Relaxed structures from a DFT study of an O vacancy near the interface of amorphous HfO2 on amorphous InGaZnO4

They can include metastable forms and reference structures, such as a clean host or a free molecule. Learned potentials proposed many of the starting structures, and made any amorphous part.

A periodic cell (Ga20Hf40In20O159Zn20, charge +1, net moment 1 μB), relaxed in r2SCAN:
259
Lattice="11 0 0 0 11 0 0 0 26.3517" pbc="T T T"
O 7.89 1.088 0.063
O 6.046 8.439 0.14
In 1.715 9.364 0.239
O 4.395 5.729 0.433
O 5.191 0.147 0.474
Ga 0.875 4.378 0.703
O 3.436 8.317 0.657
In 9.566 2.185 0.882
O 10.392 5.642 0.883
Zn 5.237 2.087 0.984
O 0.196 8.015 1.153
O 7.641 9.824 1.547
Zn 6.948 7.516 1.619
O 7.17 5.465 1.687
In 4.863 9.612 1.809
In 1.903 1.105 1.894
In 9.698 9.589 1.892
O 0.76 10.336 1.901
Zn 7.271 0.662 2.041
O 0.735 2.872 1.961
O 1.837 5.399 1.999
In 3.624 6.652 2.135
O 3.663 2.246 2.191
Ga 8.994 5.551 2.202
O 8.765 7.49 2.314
O 6.59 2.483 2.374
Ga 0.658 6.818 2.498
O 9.227 3.713 2.612
O 9.258 0.921 2.662
O 5.306 7.791 2.826
O 3.242 10.532 2.826
Zn 2.973 3.86 2.914
Zn 6.178 4.279 2.936
O 2.022 7.865 3.131
O 5.875 10.907 3.381
O 4.506 5.019 3.536
Ga 1.7 9.673 3.544
O 10.45 5.975 3.644
Zn 4.299 1.039 3.679
Zn 8.165 2.49 3.809
In 0.092 3.886 3.757
O 10.263 9.334 4.007
O 1.242 0.701 4.112
O 7.597 6.013 4.526
In 9.045 7.613 4.506
In 10.227 0.432 4.601
O 1.969 3.994 4.586
In 5.665 7.174 4.781
Ga 6.877 10.387 4.802
O 6.809 3.295 5.011
O 7.22 8.641 5.014
O 8.226 0.655 5.243
O 10.159 2.674 5.158
O 3.491 6.825 5.22
O 3.792 1.858 5.354
O 2.026 9.516 5.404
In 3.593 4.78 5.606
Ga 7.242 4.838 5.888
Zn 5.501 2.187 6.035
In 2.067 0.772 6.073
O 6.024 0.143 6.271
O 5.598 5.594 6.335
Ga 2.953 8.179 6.256
O 9.953 7.52 6.444
Zn 0.244 8.958 6.551
O 0.013 10.868 6.635
O 4.752 8.532 6.729
Ga 10.63 3.06 6.886
Ga 7.804 0.964 7.08
O 0.049 4.802 7.35
O 8.335 4.897 7.375
Ga 4.959 10.217 7.422
O 1.112 2.127 7.538
O 3.285 4.391 7.62
Ga 9.723 6.126 7.588
O 6.525 2.236 7.68
Zn 5.493 6.972 7.732
O 3.256 10.895 7.694
O 9.248 2.192 7.803
O 1.823 8.271 7.776
O 8.535 10.629 8.128
Zn 1.609 4.964 8.36
In 10.421 0.502 8.62
O 7.159 7.254 8.66
In 7.778 3.463 8.908
Ga 2.378 9.7 8.891
O 5.831 10.388 8.99
Zn 2.187 1.918 9.114
O 4.387 6.419 9.205
In 7.596 9.163 9.234
Ga 4.224 4.46 9.277
O 10.211 6.567 9.343
Zn 5.514 1.314 9.39
O 1.306 0.017 9.604
O 3.982 2.555 9.575
O 6.056 4.503 9.942
Ga 10.893 8.288 9.924
O 3.594 8.921 10.034
O 2.378 5.175 10.134
O 7.08 1.994 10.298
In 6.301 6.595 10.539
Ga 3.104 7.08 10.493
O 9.934 1.131 10.588
O 9.308 9.055 10.571
O 8.827 3.97 10.671
Ga 9.612 5.633 10.838
O 1.602 2.374 10.991
O 1.362 7.793 10.988
O 6.497 8.738 11.065
Ga 4.888 9.709 11.152
O 5.052 0.53 11.263
In 8.111 0.6 11.377
Zn 0.598 0.575 11.529
O 8.17 6.447 11.612
In 3.613 1.857 11.732
Zn 6.806 3.42 11.681
Ga 1.726 4.152 11.662
O 0.009 4.954 11.831
O 4.496 6.709 11.79
O 3.577 3.89 12.143
In 9.755 3.081 12.44
In 8.627 8.422 12.526
O 0.327 9.918 12.554
O 7.841 2.116 12.919
Ga 4.466 5.268 12.889
Ga 1.07 8.265 12.911
O 4.285 9.333 12.861
O 8.028 10.447 13.045
O 6.196 4.567 13.111
O 10.428 7.363 13.235
O 2.709 0.935 13.341
O 10.811 1.528 13.252
O 2.034 6.659 13.414
O 1.296 3.846 13.57
Zn 5.644 8.328 13.641
Zn 7.795 5.771 13.701
O 9.421 4.536 13.945
O 7.31 7.619 13.881
Zn 10.323 10.683 13.964
Hf 0.271 5.628 14.084
Zn 3.292 10.245 14.207
Hf 1.473 2.047 14.481
Hf 7.436 0.934 14.659
O 4.279 5.524 14.711
O 1.842 8.817 14.728
O 5.667 2.243 15.075
Hf 2.991 7.126 15.267
Hf 5.676 4.222 15.399
O 4.722 8.203 15.389
O 9.013 10.863 15.383
O 0.703 0.279 15.527
O 7.371 5.154 15.62
O 8.466 2.333 15.722
O 6.1 10.805 15.738
O 2.917 2.598 15.844
O 1.67 5.622 15.802
O 10.23 5.981 15.844
O 0.146 2.777 15.92
O 3.362 10.706 16.092
Hf 9.196 4.253 16.177
Hf 4.531 1.248 16.537
Hf 10.039 1.151 16.578
Hf 1.305 9.701 16.738
Hf 5.852 9.041 16.841
O 7.515 8.018 16.949
O 2.39 7.827 17.135
O 10.791 8.233 17.123
O 5.406 4.298 17.333
Hf 0.593 6.385 17.416
Hf 1.777 3.345 17.466
O 10.883 4.33 17.634
O 10.483 10.587 17.827
O 8.315 4.636 17.94
O 5.864 1.476 18.039
O 5.092 7.415 17.958
Hf 6.752 6.114 18.172
Hf 9.045 8.747 18.151
O 9.341 1.98 18.292
O 3.479 2.281 18.264
O 2.24 10.247 18.369
O 2.108 5.144 18.537
O 1.034 1.961 18.627
O 5.093 9.94 18.555
O 7.947 10.39 18.555
Hf 3.543 8.501 19.035
Hf 5.22 3.222 19.152
O 8.118 7.19 19.222
Hf 9.826 3.791 19.298
O 10.595 6.134 19.305
Hf 9.673 0.426 19.642
Hf 2.559 0.844 19.683
O 5.846 5.293 19.714
O 1.677 7.78 19.706
Hf 6.315 0.265 19.76
O 9.986 8.933 19.982
O 6.847 2.514 20.164
O 4.563 1.286 20.375
Hf 1.39 5.772 20.361
O 8.639 4.793 20.534
O 0.512 0.18 20.612
O 2.995 9.939 20.63
O 0.429 4.036 20.705
O 4.271 7.611 20.678
O 9.692 2.213 20.752
O 4.159 3.841 20.783
O 8.117 0.174 20.923
Hf 9.27 6.707 20.917
Hf 0.801 9.133 21.048
O 2.269 2.005 21.375
O 5.989 9.942 21.46
Hf 4.68 5.728 21.59
Hf 7.537 3.559 21.733
O 0.172 7.03 21.75
Hf 0.379 2.252 21.866
O 7.917 7.849 21.869
O 2.552 5.935 21.981
Hf 4.125 2.348 22.313
O 6.522 5.223 22.29
Hf 4.187 9.245 22.263
Hf 7.9 9.796 22.405
O 2.084 8.697 22.616
O 10.079 9.566 22.578
O 4.031 0.251 22.843
O 6.162 2.437 22.874
O 8.968 5.664 22.858
O 5.093 7.407 23.1
O 8.72 2.915 23.249
O 4.159 4.307 23.203
Hf 1.542 6.964 23.442
O 0.613 0.836 23.454
O 0.415 3.421 23.508
Hf 7.262 6.743 23.561
O 8.521 0.138 24.02
O 7.249 8.781 24.133
O 3.264 2.148 24.299
Hf 9.697 4.446 24.337
Hf 10.405 10.438 24.373
O 3.978 9.297 24.509
O 6.13 0.328 24.571
Hf 7.318 2.018 24.57
O 0.106 6.044 24.607
O 2.969 6.36 24.705
Hf 4.134 0.272 24.87
O 5.904 5.867 24.888
O 0.616 8.657 24.899
Hf 1.206 2.095 24.992
Hf 4.004 4.373 25.165
O 8.502 6.384 25.26
Hf 4.596 7.45 25.294
O 8.242 3.636 25.601
O 5.578 3.098 25.713
Hf 7.285 10.049 25.796
O 10.813 0.829 25.93
O 10.749 3.376 25.91
Hf 10.163 7.305 25.869
O 9.306 9.283 25.916
O 2.264 3.722 26.008
O 2.391 0.415 26.129
Zn 6.849 4.842 26.243

A periodic cell (Ga20Hf40In20O159Zn20, charge +2), relaxed in r2SCAN:
259
Lattice="11 0 0 0 11 0 0 0 26.3517" pbc="T T T"
O 7.899 1.103 0.072
O 6.023 8.463 0.126
In 1.658 9.406 0.263
O 4.366 5.746 0.414
O 5.164 0.186 0.517
O 3.389 8.356 0.645
Ga 0.839 4.362 0.727
In 9.593 2.13 0.912
O 10.365 5.641 0.864
Zn 5.181 2.123 1.018
O 0.131 8.021 1.193
O 7.139 5.461 1.64
Zn 6.876 7.488 1.597
O 7.618 9.832 1.55
In 4.849 9.627 1.822
In 9.658 9.567 1.948
Zn 7.218 0.675 2.042
In 1.894 1.088 1.955
O 0.684 2.834 1.985
O 1.782 5.391 2.038
O 0.736 10.318 1.975
Ga 8.961 5.524 2.147
In 3.55 6.68 2.064
O 3.631 2.258 2.28
O 8.681 7.469 2.341
O 6.533 2.52 2.416
Ga 0.599 6.821 2.542
O 9.183 3.692 2.609
O 9.228 0.886 2.677
O 5.226 7.783 2.817
Zn 6.138 4.35 2.932
O 3.242 10.513 2.899
Zn 2.98 3.908 2.967
O 1.987 7.848 3.172
O 5.856 10.92 3.417
O 4.478 5.114 3.597
O 10.371 5.952 3.645
Ga 1.741 9.645 3.634
Zn 4.271 1.041 3.755
Zn 8.079 2.501 3.805
In 0.037 3.883 3.772
O 10.121 9.276 4.134
O 1.234 0.558 4.197
O 7.384 5.887 4.518
In 8.804 7.519 4.499
In 10.168 0.456 4.597
O 1.924 3.919 4.599
In 5.408 7.013 4.761
Ga 6.786 10.303 4.851
O 6.785 3.158 5.129
O 6.987 8.522 5.06
O 8.154 0.57 5.25
O 10.135 2.633 5.164
O 3.704 1.783 5.471
O 3.301 6.753 5.455
O 1.916 9.346 5.577
In 3.402 4.714 5.776
Ga 7.123 4.751 5.944
Zn 5.443 2.089 6.084
Zn 10.972 8.938 6.122
In 2.006 0.621 6.186
O 5.961 0.049 6.352
O 5.457 5.447 6.428
O 9.752 7.487 6.413
Ga 2.752 8.044 6.612
O 10.941 10.814 6.602
Ga 10.579 3.081 6.898
O 4.578 8.451 6.923
Ga 7.785 0.957 7.065
O 0.05 4.809 7.253
O 8.266 4.848 7.395
Ga 9.677 6.067 7.549
Ga 4.943 10.113 7.542
O 0.976 1.993 7.615
Zn 5.574 6.945 7.717
O 6.479 2.168 7.752
O 9.179 2.2 7.793
O 2.969 4.436 7.807
O 3.239 10.849 7.799
O 1.553 7.707 8.058
O 8.55 10.633 8.082
Zn 1.471 5.698 8.395
In 10.445 0.51 8.547
O 7.247 7.206 8.618
Zn 2.172 2.809 8.85
In 7.721 3.419 8.972
O 5.892 10.374 9.099
O 4.511 6.429 9.242
In 7.796 9.092 9.152
Zn 5.379 1.344 9.276
O 10.447 6.471 9.251
Ga 4.237 4.592 9.354
O 4.026 2.743 9.547
Ga 2.758 10.265 9.495
O 0.941 10.269 9.646
Ga 0.317 8.303 9.712
O 6.141 4.538 10.024
O 3.764 8.817 10.025
O 2.424 5.351 10.207
O 9.616 8.883 10.268
O 9.895 1.077 10.485
O 6.794 1.926 10.471
O 3.943 0.275 10.56
O 8.896 3.913 10.643
In 6.43 6.623 10.567
Ga 3.213 7.101 10.572
Ga 9.706 5.608 10.736
O 1.543 2.597 10.753
O 6.751 8.78 10.999
Ga 5.112 9.722 10.987
O 1.508 7.857 11.067
In 8.102 0.666 11.385
Zn 0.334 0.31 11.517
O 8.326 6.472 11.537
In 3.408 1.957 11.587
Ga 1.753 4.276 11.654
Zn 6.793 3.472 11.755
O 0.027 4.982 11.846
O 4.633 6.816 11.851
O 3.625 3.959 12.13
In 8.947 8.451 12.36
In 9.837 3.127 12.466
O 0.041 9.728 12.605
O 4.92 9.893 12.823
O 7.883 2.163 12.936
Ga 4.514 5.338 12.912
Ga 1.129 8.204 12.933
O 8.178 10.468 13.008
O 10.836 1.456 13.143
O 6.266 4.663 13.159
O 2.731 0.955 13.257
O 10.552 7.265 13.314
O 2.17 6.576 13.404
O 1.304 3.765 13.535
Zn 5.992 8.623 13.743
Zn 7.929 5.881 13.751
O 7.598 7.743 13.768
O 9.48 4.541 13.983
Zn 10.174 10.694 14.003
Hf 0.373 5.589 14.13
Zn 3.521 10.294 14.11
Hf 1.48 1.973 14.474
O 2.052 8.86 14.535
Hf 7.396 0.991 14.669
O 4.355 5.533 14.75
O 5.651 2.264 15.078
Hf 3.147 7.172 15.234
O 4.866 8.296 15.329
Hf 5.769 4.248 15.39
O 0.612 0.249 15.481
O 8.895 10.881 15.453
O 7.446 5.211 15.644
O 8.426 2.372 15.734
O 6.05 10.834 15.719
O 2.887 2.57 15.838
O 1.758 5.673 15.807
O 0.116 2.769 15.883
O 10.302 5.976 15.874
O 3.276 10.771 16.001
Hf 9.254 4.266 16.185
Hf 4.526 1.242 16.54
Hf 9.981 1.164 16.585
Hf 1.395 9.728 16.657
O 7.597 7.839 16.883
Hf 6.049 9.109 16.96
O 2.486 7.894 17.066
O 10.872 8.265 17.067
O 5.467 4.349 17.322
Hf 0.663 6.414 17.403
Hf 1.791 3.333 17.463
O 10.926 4.319 17.649
O 10.35 10.588 17.813
O 5.906 1.537 18.011
O 8.362 4.619 17.957
O 5.185 7.514 17.972
Hf 6.825 6.11 18.116
Hf 9.064 8.708 18.087
O 9.324 1.956 18.317
O 3.499 2.298 18.259
O 7.564 10.085 18.277
O 2.167 10.283 18.343
O 2.152 5.143 18.529
O 4.934 10.077 18.477
O 1.028 1.94 18.619
Hf 3.574 8.531 18.998
Hf 5.259 3.269 19.145
O 8.17 7.185 19.222
Hf 9.851 3.758 19.297
O 10.628 6.167 19.286
O 1.705 7.782 19.645
Hf 6.308 0.283 19.672
Hf 9.849 0.41 19.667
Hf 2.6 0.851 19.683
O 5.876 5.32 19.694
O 10.02 9.049 19.911
O 6.865 2.542 20.179
Hf 1.413 5.776 20.335
O 4.59 1.302 20.365
O 8.683 4.774 20.54
O 0.618 0.187 20.647
O 3.016 9.943 20.598
O 8.153 0.072 20.692
O 0.446 4.059 20.709
O 4.295 7.639 20.651
O 9.775 2.177 20.762
O 4.188 3.865 20.774
Hf 9.284 6.685 20.909
Hf 0.848 9.12 21.006
O 2.303 2.04 21.362
O 6.004 9.985 21.433
Hf 4.691 5.761 21.558
Hf 7.526 3.606 21.745
O 0.183 7.07 21.718
O 7.947 7.865 21.849
Hf 0.427 2.292 21.897
O 2.562 5.963 21.962
Hf 4.145 2.371 22.311
O 6.519 5.269 22.285
Hf 4.206 9.277 22.251
Hf 7.912 9.813 22.335
O 10.083 9.611 22.537
O 2.1 8.716 22.599
O 4.044 0.28 22.847
O 6.179 2.461 22.894
O 8.961 5.673 22.855
O 5.088 7.448 23.087
O 8.755 2.924 23.209
O 4.158 4.321 23.194
Hf 1.542 6.983 23.423
O 0.626 0.859 23.469
O 0.443 3.452 23.538
Hf 7.262 6.783 23.561
O 8.516 0.183 23.969
O 7.255 8.831 24.09
O 3.258 2.171 24.31
Hf 9.701 4.456 24.326
Hf 10.396 10.453 24.346
Hf 7.358 2.014 24.549
O 3.979 9.329 24.5
O 6.124 0.355 24.61
O 0.101 6.069 24.589
O 2.956 6.374 24.69
Hf 4.133 0.296 24.884
O 5.896 5.913 24.878
O 0.61 8.682 24.9
Hf 1.206 2.094 25.024
Hf 3.966 4.38 25.153
O 8.495 6.445 25.248
Hf 4.574 7.476 25.268
O 8.204 3.673 25.53
O 5.531 3.137 25.757
Hf 7.287 10.053 25.791
O 10.821 0.798 25.94
O 10.715 3.356 25.926
Hf 10.159 7.328 25.854
O 9.293 9.303 25.895
O 2.239 3.732 26.037
O 2.392 0.443 26.175
Zn 6.785 4.812 26.211

A periodic cell (Ga20Hf40In20O159Zn20, charge +2), relaxed in r2SCAN:
259
Lattice="11 0 0 0 11 0 0 0 26.3517" pbc="T T T"
O 7.91 1.061 0.053
O 6.05 8.444 0.103
In 1.695 9.382 0.237
O 4.385 5.737 0.408
O 5.182 0.153 0.495
O 3.42 8.332 0.644
Ga 0.895 4.342 0.729
In 9.579 2.153 0.881
O 10.431 5.646 0.87
Zn 5.215 2.086 0.996
O 0.162 8.026 1.158
O 7.644 9.801 1.542
O 7.194 5.463 1.611
Zn 6.928 7.497 1.58
In 4.865 9.609 1.817
In 1.927 1.091 1.935
In 9.688 9.562 1.919
O 0.753 10.327 1.926
Zn 7.25 0.641 2.039
O 0.723 2.827 1.979
O 1.826 5.358 2.049
Ga 9.008 5.519 2.135
In 3.598 6.649 2.095
O 3.68 2.232 2.27
O 6.606 2.496 2.349
O 8.737 7.458 2.319
Ga 0.631 6.799 2.486
O 9.234 3.695 2.583
O 9.236 0.902 2.665
Zn 6.172 4.304 2.824
O 5.285 7.776 2.791
O 3.256 10.502 2.875
Zn 3.054 3.882 2.989
O 2.005 7.843 3.114
O 5.883 10.91 3.407
O 4.567 5.07 3.499
O 10.422 5.946 3.63
Ga 1.713 9.643 3.553
Zn 4.29 1.012 3.754
Zn 8.127 2.516 3.769
In 0.104 3.888 3.757
O 1.257 0.592 4.148
O 10.198 9.287 4.083
O 7.46 5.881 4.532
In 8.897 7.513 4.476
In 10.197 0.471 4.569
O 1.99 3.897 4.617
In 5.552 6.98 4.713
Ga 6.836 10.298 4.838
O 7.089 8.524 4.995
O 10.183 2.648 5.139
O 6.831 3.136 5.092
O 3.429 6.661 5.194
O 8.208 0.536 5.284
O 3.742 1.774 5.475
O 1.921 9.327 5.452
In 3.442 4.681 5.828
Ga 7.155 4.718 5.928
In 2.024 0.632 6.132
Zn 5.495 2.074 6.072
Zn 0.007 8.953 6.107
O 5.973 0.048 6.312
Ga 2.898 7.993 6.251
O 5.484 5.408 6.439
O 9.831 7.481 6.38
O 10.971 10.828 6.559
O 4.69 8.408 6.735
Ga 10.654 3.111 6.863
Ga 7.829 0.956 7.084
O 0.126 4.842 7.184
O 8.293 4.871 7.375
Ga 4.912 10.094 7.443
Ga 9.726 6.071 7.534
O 1.038 2.003 7.59
O 6.528 2.183 7.724
Zn 5.552 6.923 7.733
O 3.146 10.633 7.698
O 9.257 2.215 7.759
O 1.953 7.74 7.846
O 2.971 4.484 7.868
O 8.544 10.671 8.202
In 10.489 0.545 8.519
Zn 1.411 5.805 8.511
O 7.211 7.243 8.662
Zn 2.238 2.77 8.835
Ga 2.371 9.325 8.786
In 7.822 3.454 8.935
O 5.778 10.32 9.019
O 10.444 6.416 9.211
In 7.623 9.156 9.222
O 4.507 6.455 9.312
Zn 5.579 1.313 9.372
Ga 4.235 4.59 9.374
O 0.851 10.127 9.394
O 4.067 2.683 9.535
O 6.12 4.492 10.051
O 3.595 8.879 10.078
O 7.187 1.932 10.295
O 2.408 5.378 10.29
O 10.161 1.034 10.532
O 8.96 3.978 10.636
In 6.378 6.599 10.577
O 9.271 9.13 10.65
Ga 9.729 5.69 10.726
Ga 3.162 7.124 10.705
Ga 0.092 9.14 10.736
O 1.615 2.564 10.8
O 6.538 8.757 11.074
Ga 4.938 9.764 11.079
O 5.002 0.597 11.193
O 1.397 7.881 11.19
In 8.324 0.6 11.342
In 3.567 1.936 11.583
O 8.276 6.454 11.565
Zn 0.726 0.917 11.707
Zn 6.777 3.358 11.689
Ga 1.717 4.269 11.724
O 0.01 5.068 11.918
O 4.595 6.75 11.932
O 3.559 3.913 12.204
In 9.701 3.22 12.503
In 8.557 8.377 12.542
O 0.343 9.952 12.452
O 4.319 9.443 12.816
O 7.831 2.101 12.901
Ga 4.514 5.248 12.951
O 8.182 10.46 13.032
O 2.458 0.954 13.085
Ga 1.129 8.245 13.072
O 6.225 4.517 13.17
O 10.686 1.592 13.276
O 10.446 7.456 13.392
O 2.081 6.604 13.492
O 1.231 3.813 13.597
Zn 5.546 8.313 13.665
Zn 7.773 5.763 13.782
O 7.224 7.576 13.848
Zn 10.157 10.719 13.874
O 9.395 4.595 14.022
Zn 3.278 10.329 14.112
Hf 0.279 5.654 14.154
Hf 1.44 2.026 14.534
Hf 7.362 0.957 14.653
O 1.899 8.828 14.716
O 4.317 5.512 14.774
O 5.604 2.222 15.098
Hf 3.06 7.122 15.325
O 0.558 0.233 15.43
Hf 5.691 4.197 15.447
O 8.872 10.851 15.414
O 4.75 8.236 15.456
O 8.393 2.353 15.712
O 7.369 5.155 15.708
O 6.009 10.797 15.708
O 2.879 2.602 15.84
O 0.095 2.753 15.934
O 1.685 5.62 15.851
O 10.236 5.968 15.915
O 3.175 10.826 15.964
Hf 9.206 4.244 16.228
Hf 9.938 1.13 16.545
Hf 4.512 1.191 16.561
Hf 1.283 9.719 16.695
O 7.572 7.796 16.898
Hf 6.021 9.069 16.942
O 2.411 7.848 17.145
O 10.81 8.228 17.095
O 5.391 4.327 17.366
Hf 1.774 3.333 17.498
Hf 0.617 6.393 17.454
O 10.895 4.306 17.678
O 10.391 10.572 17.773
O 5.908 1.52 18.013
O 8.329 4.574 17.994
O 5.18 7.493 18.023
Hf 6.795 6.086 18.139
Hf 9.021 8.665 18.112
O 9.312 1.915 18.301
O 3.481 2.257 18.258
O 7.559 10.069 18.268
O 2.162 10.269 18.342
O 4.909 10.076 18.427
O 2.132 5.122 18.56
O 1.014 1.956 18.676
Hf 3.549 8.519 19.008
Hf 5.24 3.23 19.166
O 8.156 7.149 19.243
Hf 9.839 3.702 19.316
O 10.613 6.158 19.317
Hf 9.861 0.376 19.648
Hf 6.313 0.263 19.664
Hf 2.598 0.827 19.687
O 5.872 5.285 19.724
O 1.689 7.764 19.684
O 10.015 9.071 19.9
O 6.862 2.508 20.181
O 4.59 1.284 20.361
Hf 1.402 5.758 20.369
O 0.623 0.167 20.65
O 8.686 4.729 20.562
O 3.026 9.927 20.596
O 8.158 0.052 20.674
O 0.428 4.039 20.729
O 4.281 7.62 20.664
O 9.775 2.129 20.762
O 4.173 3.843 20.786
Hf 9.278 6.636 20.938
Hf 0.832 9.105 21.03
O 2.308 2.016 21.367
O 6.01 9.961 21.416
Hf 4.691 5.743 21.569
Hf 7.501 3.581 21.749
O 0.175 7.05 21.74
O 7.95 7.846 21.845
Hf 0.432 2.255 21.89
O 2.562 5.942 21.98
Hf 4.212 9.249 22.248
Hf 4.143 2.348 22.318
O 6.525 5.255 22.292
Hf 7.921 9.796 22.32
O 10.098 9.591 22.528
O 2.108 8.701 22.597
O 4.053 0.251 22.838
O 6.173 2.432 22.896
O 8.969 5.668 22.871
O 5.104 7.43 23.092
O 8.737 2.924 23.215
O 4.17 4.304 23.199
Hf 1.552 6.975 23.44
O 0.647 0.832 23.463
O 0.44 3.42 23.531
Hf 7.269 6.77 23.566
O 8.529 0.172 23.943
O 7.28 8.814 24.077
O 3.274 2.142 24.301
Hf 9.723 4.427 24.326
Hf 10.401 10.443 24.34
O 3.974 9.302 24.501
O 6.136 0.324 24.589
Hf 7.357 1.99 24.553
O 0.107 6.048 24.583
O 2.965 6.355 24.694
Hf 4.144 0.268 24.872
O 5.908 5.882 24.873
O 0.623 8.662 24.882
Hf 1.224 2.077 25.017
Hf 4.005 4.366 25.159
O 8.501 6.411 25.266
Hf 4.585 7.453 25.281
O 8.263 3.617 25.575
O 5.576 3.109 25.735
Hf 10.172 7.313 25.843
Hf 7.297 10.033 25.779
O 10.816 0.804 25.92
O 10.761 3.362 25.924
O 9.307 9.288 25.878
O 2.283 3.7 26.033
O 2.401 0.427 26.156
Zn 6.851 4.81 26.185
